Relaxed structures: F-43m InP(110) on C2/c Ba2ZnO3(001)

4 cells of InP(110) on 3 of Ba2ZnO3(001), with [1-1-1] along [310]; the film is strained by +4.6% and −3.8% in the plane and +0.6% along its normal. The learned potential PET-MAD placed the film on the substrate, for up to three pairs of terminations. DFT then relaxed up to 6 Å on each side of the interface, with the rest of the substrate held and the rest of the film rigid, and the same atoms of each slab alone.

The interface (36 Ba, 44 In, 54 O, 44 P and 18 Zn atoms), relaxed in r2SCAN+rVV10:
196
Lattice="8.7042 5.6641 0 -8.7042 5.6641 0 0 0 53.76" pbc="T T F"
O -5.098 4.355 6.599
O 0.705 4.355 6.599
O 6.508 4.355 6.599
Ba -2.625 4.28 6.914
Ba 3.178 4.28 6.914
Ba 0.277 9.944 6.914
O -2.887 1.947 7.762
O 2.915 1.947 7.762
O 0.014 7.611 7.762
Zn -5.451 5.685 7.931
Zn 0.351 5.685 7.931
Zn 6.154 5.685 7.931
Ba 0.329 2.322 7.973
Ba -2.573 7.986 7.973
Ba 3.23 7.986 7.973
O -6.741 4.572 9.091
O -0.938 4.572 9.091
O 4.865 4.572 9.091
O -3.797 5.615 9.057
O 2.006 5.615 9.057
O 7.809 5.615 9.057
Zn -8.001 5.649 10.176
Zn -2.198 5.649 10.176
Zn 3.605 5.649 10.176
Ba -2.217 2.306 10.361
Ba -5.118 7.97 10.361
Ba 0.684 7.97 10.361
O 0.956 1.919 10.573
O -1.946 7.583 10.573
O 3.857 7.583 10.573
Ba -5.111 4.479 11.283
Ba 0.692 4.479 11.283
Ba 6.494 4.479 11.283
O -2.364 4.546 11.818
O 3.439 4.546 11.818
O 0.537 10.21 11.818
O -4.957 6.782 12.68
O 0.846 6.782 12.68
O 6.649 6.782 12.68
Ba 0.7 1.177 13.192
Ba -2.201 6.841 13.192
Ba 3.602 6.841 13.192
O -5.401 3.725 13.915
O 0.402 3.725 13.915
O -2.5 9.389 13.915
Ba -2.198 3.339 14.163
Ba 3.605 3.339 14.163
Ba 0.703 9.003 14.163
Zn -5.11 5.641 14.295
Zn 0.693 5.641 14.295
Zn 6.495 5.641 14.295
O -3.471 5.631 15.382
O 2.332 5.631 15.382
O 8.135 5.631 15.382
O -6.372 6.741 15.382
O -0.569 6.741 15.382
O 5.234 6.741 15.382
Zn -7.634 5.641 16.469
Zn -1.831 5.641 16.469
Zn 3.972 5.641 16.469
Ba -4.743 3.339 16.602
Ba 1.059 3.339 16.602
Ba -1.842 9.003 16.602
O -1.54 3.725 16.85
O 4.263 3.725 16.85
O 1.361 9.389 16.85
Ba -4.74 6.841 17.572
Ba 1.063 6.841 17.572
Ba 6.865 6.841 17.572
O 0.917 1.118 18.085
O -1.985 6.782 18.085
O 3.818 6.782 18.085
O -4.577 4.546 18.947
O 1.226 4.546 18.947
O -1.676 10.21 18.947
Ba -1.857 4.501 19.496
Ba 3.958 4.485 19.46
Ba 1.027 10.141 19.474
O -2.097 1.956 20.138
O -4.987 7.615 20.138
O 0.927 7.505 20.256
Ba -1.83 7.983 20.347
Ba 3.891 8.016 20.346
Ba 1.046 2.32 20.387
Zn -4.78 5.695 20.566
Zn 6.833 5.705 20.569
Zn 1.078 5.582 20.694
O -6.087 4.591 21.598
O 5.553 4.598 21.588
O -3.187 5.679 21.675
O 8.436 5.731 21.707
O -0.257 4.572 21.819
O 2.564 5.412 22.05
Zn -7.274 5.788 22.704
O 1.832 2.01 22.835
Ba -1.633 2.437 22.801
Zn -1.569 5.779 22.823
Zn 4.385 5.756 22.806
O -1.171 7.665 22.772
O 4.6 7.679 22.768
Ba -4.284 8.066 22.789
Ba 1.382 7.824 22.945
Ba -4.627 4.272 23.805
Ba -1.32 9.977 23.763
Ba 1.404 4.035 24.004
O 1.367 10.258 24.263
O -2.127 4.715 24.367
O 4.893 4.712 24.393
P -0.871 1.371 25.822
P -5.016 7.023 25.841
P -0.63 7.403 25.945
P 3.402 7.391 25.929
In -7.307 5.744 26.033
In -2.6 5.829 26.114
In 5.386 5.839 26.11
In 1.383 6.243 26.815
In -0.839 2.716 27.982
In 3.649 2.715 27.986
P 1.402 4.1 28.095
P -2.896 4.25 28.098
P 5.694 4.267 28.1
In 3.568 8.654 28.146
In -0.782 8.652 28.161
P 1.394 10.001 28.166
P -0.799 1.416 30.192
In -2.937 5.689 30.206
In 1.395 5.658 30.211
In 5.725 5.697 30.211
P -5.112 7.08 30.196
P -0.77 7.083 30.191
P 3.557 7.089 30.183
In -7.308 5.748 30.25
In -0.781 2.856 32.297
In 3.571 2.856 32.297
P -2.957 4.236 32.297
P 1.395 4.236 32.297
P 5.747 4.236 32.297
In -0.781 8.52 32.297
In 3.571 8.52 32.297
P 1.395 9.9 32.297
P -0.781 1.404 34.392
In -7.309 5.688 34.392
In -2.957 5.688 34.392
In 1.395 5.688 34.392
In 5.747 5.688 34.392
P -5.133 7.068 34.392
P -0.781 7.068 34.392
P 3.571 7.068 34.392
In -0.781 2.856 36.486
In 3.571 2.856 36.486
P -2.957 4.236 36.486
P 1.395 4.236 36.486
P 5.747 4.236 36.486
In -0.781 8.52 36.486
In 3.571 8.52 36.486
P 1.395 9.9 36.486
P -0.781 1.404 38.58
In -7.309 5.688 38.58
In -2.957 5.688 38.58
In 1.395 5.688 38.58
In 5.747 5.688 38.58
P -5.133 7.068 38.58
P -0.781 7.068 38.58
P 3.571 7.068 38.58
In -0.781 2.856 40.675
In 3.571 2.856 40.675
P -2.957 4.236 40.675
P 1.395 4.236 40.675
P 5.747 4.236 40.675
In -0.781 8.52 40.675
In 3.571 8.52 40.675
P 1.395 9.9 40.675
In -7.308 5.704 42.739
In -2.956 5.704 42.739
In 1.396 5.704 42.739
In 5.748 5.704 42.739
P -0.781 1.431 42.79
P -5.133 7.095 42.79
P -0.781 7.095 42.79
P 3.571 7.095 42.79
P -2.957 4.238 44.846
P 1.395 4.238 44.846
P 5.747 4.238 44.846
P 1.395 9.902 44.846
In -0.78 2.867 44.929
In 3.572 2.867 44.929
In -0.78 8.531 44.929
In 3.572 8.531 44.929
In -7.313 6.096 46.547
In -2.961 6.096 46.547
In 1.391 6.096 46.547
In 5.744 6.096 46.547
P -0.784 1.606 47.17
P -5.136 7.27 47.17
P -0.784 7.27 47.17
P 3.568 7.27 47.17

The strained slab of F-43m InP(110) alone (44 In and 44 P atoms), relaxed in r2SCAN+rVV10:
88
Lattice="8.7042 5.6641 0 -8.7042 5.6641 0 0 0 34.56" pbc="T T F"
P -0.789 1.611 6.585
P -5.141 7.274 6.586
P -0.789 7.275 6.586
P 3.563 7.274 6.585
In -7.318 6.108 7.217
In -2.965 6.108 7.217
In 1.387 6.109 7.217
In 5.739 6.108 7.217
In -0.788 2.86 8.823
In 3.564 2.86 8.823
In -0.788 8.524 8.823
In 3.564 8.524 8.823
P -2.964 4.242 8.921
P 1.388 4.242 8.92
P 5.74 4.241 8.92
P 1.388 9.906 8.921
P -0.789 1.434 10.973
In -7.318 5.71 11.022
In -2.965 5.71 11.022
In 1.387 5.71 11.022
In 5.739 5.709 11.022
P -5.141 7.098 10.973
P -0.789 7.098 10.973
P 3.563 7.098 10.973
In -0.791 2.857 13.09
In 3.561 2.857 13.09
P -2.967 4.237 13.09
P 1.385 4.237 13.09
P 5.737 4.237 13.09
In -0.791 8.521 13.09
In 3.561 8.521 13.09
P 1.385 9.901 13.09
P -0.791 1.405 15.184
In -7.319 5.689 15.184
In -2.967 5.689 15.184
In 1.385 5.689 15.184
In 5.737 5.689 15.184
P -5.143 7.069 15.184
P -0.791 7.069 15.184
P 3.561 7.069 15.184
In -0.791 2.857 17.279
In 3.561 2.857 17.279
P -2.967 4.237 17.279
P 1.385 4.237 17.279
P 5.737 4.237 17.279
In -0.791 8.521 17.279
In 3.561 8.521 17.279
P 1.385 9.901 17.279
P -0.791 1.405 19.373
In -7.319 5.689 19.373
In -2.967 5.689 19.373
In 1.385 5.689 19.373
In 5.737 5.689 19.373
P -5.143 7.069 19.373
P -0.791 7.069 19.373
P 3.561 7.069 19.373
In -0.791 2.857 21.468
In 3.561 2.857 21.468
P -2.967 4.237 21.467
P 1.385 4.237 21.467
P 5.737 4.237 21.467
In -0.791 8.521 21.468
In 3.561 8.521 21.468
P 1.385 9.901 21.467
In -7.318 5.705 23.532
In -2.966 5.705 23.532
In 1.386 5.705 23.532
In 5.738 5.705 23.532
P -0.791 1.433 23.582
P -5.143 7.097 23.582
P -0.791 7.097 23.582
P 3.561 7.097 23.582
P -2.967 4.239 25.639
P 1.385 4.239 25.639
P 5.737 4.239 25.639
P 1.385 9.903 25.639
In -0.79 2.868 25.722
In 3.562 2.869 25.722
In -0.79 8.533 25.722
In 3.562 8.533 25.722
In -7.323 6.098 27.34
In -2.971 6.097 27.34
In 1.382 6.098 27.34
In 5.734 6.098 27.34
P -0.794 1.607 27.962
P -5.146 7.271 27.962
P -0.794 7.271 27.962
P 3.558 7.271 27.962
